Relaxed crystal structures

TaSe4 (P4/mcc), relaxed in r2SCAN+rVV10:
{"group": "P4/mcc", "cell": {"a": 5.924, "c": 6.379}, "sites": [["Ta", "2a", 0, 0, 0.25], ["Se", "8m", 0.1366, 0.3359, 0]]}

TaSe4 (C2/c), relaxed in r2SCAN+rVV10:
{"group": "I2/c", "cell": {"a": 7.001, "b": 10.802, "c": 12.841, "beta": 98.1}, "sites": [["Ta", "8f", 0.0002, 0.0004, 0.129], ["Se", "8f", 0.2917, 0.0426, 0.022], ["Se", "8f", 0.0459, 0.1927, 0.0023], ["Se", "8f", 0.2481, 0.1187, 0.273], ["Se", "8f", 0.2487, 0.8798, 0.2612]]}

Ta3NbSe2 (P4mm), relaxed in r2SCAN+rVV10:
{"group": "P4mm", "cell": {"a": 3.372, "c": 9.945}, "sites": [["Ta", "1a", 0, 0, 0], ["Ta", "1a", 0, 0, 0.3169], ["Ta", "1b", 0.5, 0.5, 0.1536], ["Nb", "1b", 0.5, 0.5, 0.8326], ["Se", "1a", 0, 0, 0.7157], ["Se", "1b", 0.5, 0.5, 0.4388]]}

Ta5WSe2 (P4mm), no spin, relaxed in r2SCAN+rVV10:
{"group": "P4mm", "cell": {"a": 3.325, "c": 13.373}, "sites": [["Se", "1a", 0, 0, 0], ["Ta", "1b", 0.5, 0.5, 0.0955], ["W", "1a", 0, 0, 0.21], ["Ta", "1b", 0.5, 0.5, 0.3249], ["Ta", "1a", 0, 0, 0.4515], ["Ta", "1b", 0.5, 0.5, 0.5689], ["Ta", "1a", 0, 0, 0.6911], ["Se", "1b", 0.5, 0.5, 0.7845]]}

InTa2Se4 (Imm2), relaxed in r2SCAN+rVV10:
{"group": "Imm2", "cell": {"a": 3.473, "b": 16.374, "c": 5.995}, "sites": [["In", "2a", 0, 0, 0], ["Ta", "4d", 0, 0.25, 0.0192], ["Se", "4d", 0, 0.149, 0.6838], ["Se", "4d", 0, 0.3506, 0.687]]}

TaBSe (R-3m), relaxed in r2SCAN+rVV10:
{"group": "R-3m", "cell": {"a": 3.246, "c": 29.65}, "sites": [["Ta", "6c", 0, 0, 0.0521], ["B", "6c", 0, 0, 0.3338], ["Se", "6c", 0, 0, 0.2215]]}

TaBSe (P-3m1), relaxed in r2SCAN+rVV10:
{"group": "P-3m1", "cell": {"a": 3.249, "c": 9.952}, "sites": [["Ta", "2c", 0, 0, 0.155], ["B", "2d", "1/3", "2/3", -0.0013], ["Se", "2d", "1/3", "2/3", 0.3329]]}
